Relaxed surfaces of TiW7 (Im-3m)

Miller indices refer to the conventional cell with roughly a = 6.4 Å. A slab's termination, or an adsorbate's site, needn't be the most stable one. Unless it was free, the lattice is the bulk crystal's, which may come from another functional.

A (110) slab (3 Ti and 21 W atoms), relaxed in r2SCAN with the first 8 atoms held:
24
Lattice="5.478 0 0 -1.826 5.1647 0 0 0 25.9219" pbc="T T F"
W 0.913 1.291 11.843
W 3.652 1.291 11.843
W 0 3.874 11.843
W 2.739 3.874 11.843
Ti 0 0 14.079
W 2.739 0 14.079
W -0.913 2.582 14.079
W 1.826 2.582 14.079
W 0.904 1.279 7.409
W 3.638 1.301 7.439
W 0.014 3.864 7.439
W 2.748 3.886 7.409
W 0 0 9.59
W 2.739 0 9.59
W -0.913 2.582 9.59
Ti 1.826 2.582 9.607
W 0.911 1.288 16.327
W 3.639 1.3 16.328
W 0.013 3.864 16.328
W 2.741 3.877 16.327
W 0 0 18.476
W 2.739 0 18.487
W -0.913 2.582 18.487
Ti 1.826 2.582 18.566

A (211) slab (4 Ti and 28 W atoms), relaxed in r2SCAN with the first 16 atoms held:
32
Lattice="5.478 0 0 0 8.9455 0 0 0 23.7782" pbc="T T F"
W 1.826 2.236 9.952
W 4.565 2.236 9.952
W 1.826 6.709 9.952
W 4.565 6.709 9.952
W 0 0 11.244
W 2.739 0 11.244
Ti 0 4.473 11.244
W 2.739 4.473 11.244
W 0.913 2.236 12.535
W 3.652 2.236 12.535
W 0.913 6.709 12.535
W 3.652 6.709 12.535
Ti 1.826 0 13.826
W 4.565 0 13.826
W 1.826 4.473 13.826
W 4.565 4.473 13.826
W 5.364 2.239 7.544
W 2.616 2.286 7.538
W 2.616 6.659 7.538
W 5.364 6.707 7.544
W 0.913 0 8.648
Ti 3.637 0 8.634
W 0.87 4.473 8.628
W 3.614 4.473 8.671
W 0.027 2.244 15.106
W 2.766 2.216 15.127
W 0.027 6.702 15.106
W 2.766 6.73 15.127
W 0.986 0 16.248
W 3.784 0 16.235
W 1.018 4.473 16.211
Ti 3.782 4.473 16.325

A (321) slab (7 Ti and 49 W atoms), relaxed in r2SCAN with the first 24 atoms held:
56
Lattice="5.478 0 0 -1.826 13.6645 0 0 0 25.7286" pbc="T T F"
Ti 1.826 3.904 10.751
W 4.565 3.904 10.751
W 0.913 10.736 10.751
W 3.652 10.736 10.751
W 0 1.464 11.596
W 2.739 1.464 11.596
W -0.913 8.296 11.596
W 1.826 8.296 11.596
W 0 5.856 12.442
W 2.739 5.856 12.442
W -0.913 12.688 12.442
Ti 1.826 12.688 12.442
W 0.913 3.416 13.287
W 3.652 3.416 13.287
W 0 10.248 13.287
W 2.739 10.248 13.287
W 1.826 0.976 14.132
W 4.565 0.976 14.132
W 0.913 7.808 14.132
Ti 3.652 7.808 14.132
W 1.826 5.368 14.977
W 4.565 5.368 14.977
W 0.913 12.2 14.977
W 3.652 12.2 14.977
W 4.464 6.716 7.548
Ti 3.577 13.627 7.487
W 1.73 6.761 7.552
W 0.838 13.62 7.578
W -0.069 4.374 8.293
W 2.669 4.378 8.265
W -0.966 11.236 8.266
W 1.79 11.239 8.296
W 0.943 1.991 9.029
W 3.681 1.957 9.046
Ti 0.018 8.822 9.006
W 2.763 8.803 9.014
W 0.907 6.351 9.9
W 3.643 6.351 9.916
W -0.018 13.189 9.906
W 2.734 13.183 9.922
Ti 0.001 2.918 15.807
W 2.744 2.926 15.819
W -0.91 9.756 15.831
W 1.819 9.762 15.823
W 0.894 0.492 16.686
W 3.643 0.461 16.675
W -0.022 7.296 16.694
W 2.716 7.296 16.725
W 3.728 4.878 17.428
W 2.777 11.707 17.438
W 0.989 4.893 17.452
Ti 0.045 11.75 17.538
W 1.929 2.492 18.165
W 4.635 2.488 18.167
W 0.998 9.275 18.175
W 3.744 9.336 18.174

A (310) slab (6 Ti and 42 W atoms), relaxed in r2SCAN with the first 16 atoms held:
48
Lattice="6.3254 0 0 -3.1627 10.0014 0 0 0 25.7416" pbc="T T F"
W 1.581 0 11.371
W 4.744 0 11.371
W 0 5.001 11.371
W 3.163 5.001 11.371
W 1.581 3 12.371
W 4.744 3 12.371
W 0 8.001 12.371
Ti 3.163 8.001 12.371
W 0 1 13.371
W 3.163 1 13.371
W -1.581 6.001 13.371
W 1.581 6.001 13.371
Ti 0 4.001 14.371
W 3.163 4.001 14.371
W -1.581 9.001 14.371
W 1.581 9.001 14.371
W 0 2.851 7.561
W 3.163 2.959 7.573
W -1.684 8.045 7.554
W 1.684 8.045 7.554
W 1.593 1.02 8.345
W 4.732 1.02 8.345
Ti 0 6.051 8.255
W 3.163 6.069 8.403
W 1.579 3.999 9.333
W 4.746 3.999 9.333
W 0 8.997 9.358
W 3.163 9.02 9.392
W 0 1.992 10.398
Ti 3.163 2 10.388
W -1.576 6.984 10.364
W 1.576 6.984 10.364
W 1.58 2.005 15.359
W 4.745 2.005 15.359
W 0 7.01 15.35
W 3.163 6.997 15.374
W 1.586 4.994 16.411
W 4.739 4.994 16.411
Ti 0 9.987 16.379
W 3.163 9.99 16.393
W 3.163 2.93 17.357
W 0 2.955 17.368
W -1.581 7.972 17.368
W 1.581 7.972 17.368
W 1.544 1.071 18.185
W 4.782 1.071 18.185
W 0 6.111 18.165
Ti 3.163 6.038 18.295
